Relaxed structures: amorphous Co62Y21P17

A learned potential made each cell by melting and quenching, and DFT then relaxed it at 0 K.

A cell of the glass, with its volume free (62 Co, 17 P and 21 Y atoms), relaxed in r2SCAN:
100
Lattice="11.4111 0 0 0 11.4111 0 0 0 11.4111" pbc="T T T"
Co 6.731 7.445 0.038
Co 7.106 4.467 0.142
Co 10.427 9.173 0.084
Co 4.688 4.367 0.239
Co 5.944 2.407 0.607
Co 9.471 4.865 0.618
Co 2.868 9.458 0.592
Co 4.382 7.06 0.689
Co 11.371 3.423 0.781
Co 5.548 9.543 0.832
Co 8.658 2.233 0.891
Co 7.014 0.115 0.956
Co 8.199 8.953 1.266
Co 0.671 10.53 1.312
Co 1.52 1.702 1.35
Co 0.763 7.906 1.495
P 5.787 5.7 1.639
Co 7.954 6.222 1.645
Co 9.992 7.283 1.602
Co 9.324 11.01 1.551
Co 3.754 2.557 1.745
Y 2.548 5.106 1.901
Co 11.229 5.406 2.23
Co 10.869 1.279 2.27
Co 7.662 3.829 2.297
Co 6.256 7.923 2.334
P 3.418 8.129 2.308
Co 9.942 3.435 2.595
Y 3.553 11.321 2.608
Co 6.175 1.695 2.807
Co 10.447 9.396 2.845
Co 5.302 4.009 2.902
Co 8.504 1.371 3.044
Co 1.623 9.167 3.108
Co 8.524 7.821 3.333
Co 1.651 2.631 3.446
Co 4.667 6.608 3.407
Y 6.925 10.362 3.434
Co 6.988 5.772 3.748
Co 10.948 7.204 3.764
Co 0.631 11.234 3.834
Co 9.317 5.214 3.969
P 3.992 2.556 4.071
Co 4.38 8.989 4.218
P 9.678 11.163 4.153
Co 0.438 4.615 4.337
Y 2.222 6.823 4.698
Co 6.642 7.809 4.773
Co 5.236 0.868 4.894
Y 10.584 2.277 4.944
Y 7.323 3.202 4.997
P 2.515 9.861 4.967
Co 4.756 4.943 5.058
Co 8.795 9.354 5.19
Co 2.39 3.782 5.383
Co 9.037 7.056 5.426
Co 7.953 0.389 5.6
P 4.727 7.367 5.827
Co 11.167 6.204 5.925
Y 0.043 9.083 5.872
Y 2.324 0.925 5.972
Co 4.697 2.976 6.234
Co 9.542 4.641 6.199
Co 10.425 11.345 6.268
Y 5.95 9.902 6.675
P 6.313 1.382 6.785
Co 3.059 8.631 6.8
Y 6.928 5.962 6.948
P 8.747 10.125 7.201
P 1.353 7.2 7.507
Y 3.552 5.473 7.628
Co 4.472 0.878 7.705
Y 0.52 3.755 7.665
P 0.222 0.58 8.02
Y 8.838 1.507 7.958
P 3.245 2.694 7.959
P 3.49 10.43 8.097
P 9.129 4.324 8.265
Y 10.058 7.169 8.423
Co 10.297 10.376 8.634
Co 2.217 0.828 8.895
Y 5.93 3.218 9.03
P 7.187 7.494 9.204
Co 1.371 5.969 9.482
Y 1.237 9.422 9.487
Y 4.501 8.314 9.627
Co 8.083 5.495 9.806
Co 5.679 5.88 9.943
Co 10.81 4.452 10.04
Y 8.032 9.982 10.095
Co 8.824 3.247 10.221
P 3.492 5.74 10.438
Y 4.722 0.263 10.482
P 7.482 1.36 10.499
Y 2.346 3.14 10.521
Y 10.789 0.921 10.758
Co 9.031 7.283 10.957
P 2.093 0.167 11.204
Co 11.299 6.326 11.275
Co 2.072 7.291 11.253

A cell of the glass, with its volume free (62 Co, 17 P and 21 Y atoms), relaxed in r2SCAN:
100
Lattice="11.4011 0 0 0 11.4011 0 0 0 11.4011" pbc="T T T"
Y 8.795 6.003 0
Co 7.722 1.493 0.386
Co 9.458 11.385 0.542
Y 10.395 2.576 0.672
Y 1.019 5.355 0.695
Y 5.012 1.799 0.848
Co 3.423 4.626 0.751
Y 11.286 8.723 0.847
Co 2.026 10.486 0.892
P 6.76 7.642 1.404
Co 7.999 3.497 1.827
Y 5.701 5.148 1.828
Y 2.058 1.65 1.91
Y 3.449 7.813 1.992
P 3.888 10.697 2.043
Co 11.293 0.032 2.323
P 10.281 6.623 2.384
P 9.425 10.236 2.448
Y 6.601 10.337 2.434
Co 8.733 1.073 2.544
Co 8.66 8.184 2.502
P 3.096 4.163 2.777
Co 8.117 5.915 2.941
Co 10.119 4.406 3.025
Co 6.663 2.062 3.112
Co 0.921 6.714 3.245
Co 1.885 10.049 3.234
Co 1.044 4.263 3.544
Co 11.156 2.197 3.577
Co 6.346 7.595 3.553
Co 4.877 0.705 3.823
Co 4.892 3.43 3.869
P 7.312 4.087 3.943
Co 4.056 9.735 4.153
Co 9.782 0.249 4.422
Co 3.257 5.615 4.37
Co 9.009 2.657 4.49
Y 10.903 8.841 4.5
Co 0.823 0.187 4.567
Co 7.331 0.413 4.672
P 4.572 7.511 4.707
Co 2.354 7.873 4.746
P 8.014 8.354 4.679
Co 5.832 5.491 4.921
Y 2.648 2.297 5.117
Co 6.197 9.786 5.139
Co 0.498 6.089 5.345
Co 11.213 3.893 5.454
Y 8.949 5.654 5.606
Co 2.079 10.011 5.765
Co 8.466 10.19 5.83
Co 11.05 1.685 5.946
Y 6.382 2.422 6.04
Co 4.374 11.329 5.978
Co 2.145 4.812 6.334
Co 6.439 7.594 6.341
P 4.361 4.268 6.399
Co 4.094 8.817 6.495
Co 10.958 10.78 6.511
Co 8.933 0.937 6.603
Co 4.126 6.465 6.642
Co 1.775 7.22 6.917
Co 8.7 8.09 6.904
Co 1.699 0.562 7.09
Co 9.672 3.48 7.271
Co 10.913 7.506 7.254
Co 1.113 2.946 7.402
Co 0.089 5.118 7.591
Y 6.424 10.48 7.819
P 3.442 10.493 7.882
Co 9.385 10.088 8.011
P 8.086 2.186 8.175
Y 6.487 4.928 8.426
Y 3.974 1.837 8.52
Co 9.356 5.87 8.471
Co 5.358 7.614 8.509
Co 3.148 8.092 8.603
Y 10.819 1.326 8.849
Co 7.622 7.452 8.791
Y 0.956 9.642 8.821
Y 2.913 5.293 8.895
Co 9.835 8.142 9.309
Co 0.276 6.712 9.524
Co 6.522 2.226 9.589
Co 8.385 0.481 9.656
Co 1.111 3.411 9.717
Co 8.784 3.462 9.828
P 10.689 4.532 9.792
Co 10.135 10.287 10.122
P 6.204 0.214 10.388
Co 1.886 1.225 10.492
Co 4.986 4.087 10.509
P 2.094 7.689 10.632
Y 4.16 9.822 10.634
Co 6.099 7.195 10.697
P 2.978 3.084 10.762
Co 4.005 6.543 10.941
Y 7.818 9.368 10.919
P 7.055 3.675 11.174
P 0.316 0.009 11.364

A cell of the glass, with its volume free (62 Co, 17 P and 21 Y atoms), relaxed in r2SCAN:
100
Lattice="11.3836 0 0 0 11.3836 0 0 0 11.3836" pbc="T T T"
Y 10.727 2.006 0.071
Y 7.469 3.432 0.732
Co 2.526 4.627 0.805
Co 1.403 0.023 0.892
Co 4.618 3.024 0.913
P 4.837 5.185 0.91
Co 6.137 1.095 1.002
Co 7.264 6.177 1.196
Co 2.326 9.263 1.236
P 9.983 4.54 1.328
Co 6.068 8.497 1.289
Y 10.287 9.853 1.432
Co 9.558 6.83 1.556
Y 0.918 7.113 1.569
P 8.42 0.963 1.735
Co 7.38 10.35 1.76
Y 4.381 10.779 2.002
P 8.102 8.302 2.31
P 0.057 0.757 2.524
Y 2.508 2.116 2.455
Co 9.765 2.499 2.58
Y 4.069 7.308 2.681
Co 5.853 4.54 2.849
P 5.398 2.311 2.884
Co 3.506 4.635 2.979
Co 8.642 4.858 3.078
Co 6.779 0.692 3.287
Y 0.437 4.585 3.4
Co 6.875 6.856 3.379
Y 1.482 10.224 4.133
Co 4.438 0.805 4.292
Co 0.391 1.962 4.268
Co 7.516 2.929 4.271
Y 9.659 7.302 4.425
Y 9.356 0.296 4.513
Y 6.52 9.32 4.504
P 7.081 5.15 4.64
P 9.751 3.166 4.651
Co 1.332 7.324 4.671
P 2.739 5.592 4.848
Co 4.987 6.138 5.02
P 2.53 1.403 5.254
Co 1.963 3.564 5.443
Co 3.394 8.021 5.422
Co 4.148 10.127 5.405
Y 4.827 3.379 5.453
Co 6.533 0.762 5.559
Co 8.942 4.767 5.879
Co 7.201 6.602 6.237
P 0.288 8.407 6.282
Co 0.764 0.787 6.394
Co 8.316 2.334 6.414
Co 10.935 2.844 6.425
Co 10.777 10.341 6.601
Co 4.423 0.695 6.685
Y 0.231 5.481 6.757
Co 5.208 8.075 6.906
Co 3.147 5.224 7.016
Co 6.934 4.212 7.098
Co 8.102 11.272 7.054
P 5.235 5.713 7.206
Co 5.813 10.29 7.179
P 10.001 1.032 7.324
Co 2.189 7.475 7.27
Y 8.492 8.647 7.335
Co 6.409 1.802 7.75
Y 2.362 10.171 7.717
Y 2.56 2.445 7.968
Co 8.896 6.212 8.212
Co 0.135 7.95 8.516
Co 6.524 6.777 8.61
Y 9.186 3.665 8.705
Co 0.102 1.669 8.803
Co 4.81 0.244 8.893
Co 4.057 6.967 8.858
Co 8.434 1.19 9.084
Co 7.112 10.681 9.09
Co 1.842 5.779 9.21
Co 5.405 9.006 9.187
Co 0.637 3.83 9.265
P 10.887 5.953 9.421
Y 10.372 10.528 9.4
Y 4.933 4.181 9.568
P 2.186 7.995 9.586
Co 6.231 1.595 10.122
P 1.465 0.539 10.168
P 7.36 5.525 10.181
Co 3.221 10.472 10.441
Y 7.937 8.33 10.7
Co 1.019 9.378 10.711
Co 10.655 7.728 10.831
Co 3.926 1.217 10.893
Co 2.122 2.739 10.856
Co 9.354 5.549 10.888
Co 5.551 6.739 10.89
Co 5.784 10.569 10.993
Co 8.1 0.143 11.095
Co 3.148 6.517 11.102
Co 4.209 8.603 11.272
Co 0.362 4.836 11.357

A cell of the glass, with its volume free (62 Co, 17 P and 21 Y atoms), relaxed in r2SCAN:
100
Lattice="11.4464 0 0 0 11.4464 0 0 0 11.4464" pbc="T T T"
Co 5.491 4.686 0.295
Co 2.656 7.897 0.346
Y 7.121 10.488 0.313
Co 0.032 2.616 0.381
Y 0.139 5.719 0.382
P 8.093 1.625 0.517
Co 1.444 10.471 0.546
P 7.984 5.444 0.621
Co 7.174 3.456 1.24
Y 5.979 7.274 1.244
Co 1.946 1.367 1.329
Y 10.365 0.097 1.408
Y 4.985 1.761 1.497
P 1.194 3.565 2.026
Co 9.157 6.505 2.09
Y 3.877 10.016 2.141
Y 9.682 3.559 2.474
Y 0.444 8.516 2.487
Y 2.958 6.046 2.58
Co 7.798 1.159 2.722
P 1.386 11.118 2.687
Co 5.162 4.354 2.835
Co 7.248 5.487 2.937
P 6.46 10.834 2.973
Co 2.985 3.109 3.178
Co 0.349 1.877 3.258
P 10.898 6.1 3.291
P 6.982 3.183 3.391
Y 8.454 8.788 3.474
Co 2.613 1.008 3.921
P 9.699 1.072 3.964
Co 11.229 10.953 4.169
P 3.657 8.477 4.417
Co 2.16 10.089 4.58
P 3.962 4.308 4.73
Co 5.742 9.562 4.722
Y 5.292 1.249 4.788
Co 8.085 2.296 5.035
Y 0.933 4.334 4.999
Co 7.912 11.137 5.096
Y 5.602 6.719 5.198
Co 11.301 7.057 5.185
P 0.342 9.083 5.235
Co 6.285 4.067 5.28
Co 10.26 2.727 5.43
Y 8.852 5.565 5.364
Co 0.888 1.41 5.509
Co 9.744 9.644 5.81
Co 3.157 2.537 6.027
P 2.754 0.267 6.097
Co 7.541 8.768 6.103
Co 9.955 0.452 6.236
Co 3.857 9.777 6.433
Co 0.793 10.73 6.598
Y 2.264 7.336 6.681
Co 6.091 10.799 6.691
Co 4.222 4.655 6.879
Co 7.298 1.218 6.976
Co 8.195 3.417 7.11
Co 5.731 2.889 7.241
P 11.099 6.182 7.159
Co 9.478 7.808 7.177
P 11.37 2.12 7.278
Co 5.586 8.64 7.438
Co 10.501 4.057 7.543
Co 4.356 0.72 7.648
Co 1.691 3.718 7.722
Co 6.809 5 7.785
Co 1.88 1.303 7.943
Co 7.372 7.284 8.02
Co 10.853 9.561 7.962
Co 9.293 1.788 8.185
Co 5.09 6.455 8.225
Co 9.14 5.832 8.36
Y 8.249 10.31 8.426
Co 3.677 2.805 8.464
Co 11.103 0.318 8.586
Co 2.987 5.355 8.797
Co 0.597 5.273 8.985
Co 3.854 8.103 8.972
Co 5.12 10.403 8.968
Co 11.252 7.607 9.064
Y 2.139 10.124 9.124
Co 5.153 4.39 9.364
Co 0.11 2.817 9.471
Y 6.235 1.72 9.692
Co 1.913 7.101 9.786
P 6.478 8.356 9.949
Co 6.873 5.991 10.087
Co 3.129 1.117 10.18
Y 9.007 3.746 10.195
Co 9.545 0.883 10.34
Co 10.755 10.236 10.304
Co 0.861 0.849 10.554
Co 4.108 6.294 10.714
Y 9.125 7.783 10.826
Co 4.512 8.961 10.992
P 4.583 11.199 11.026
Y 2.757 3.697 11.051
P 0.525 8.511 11.149
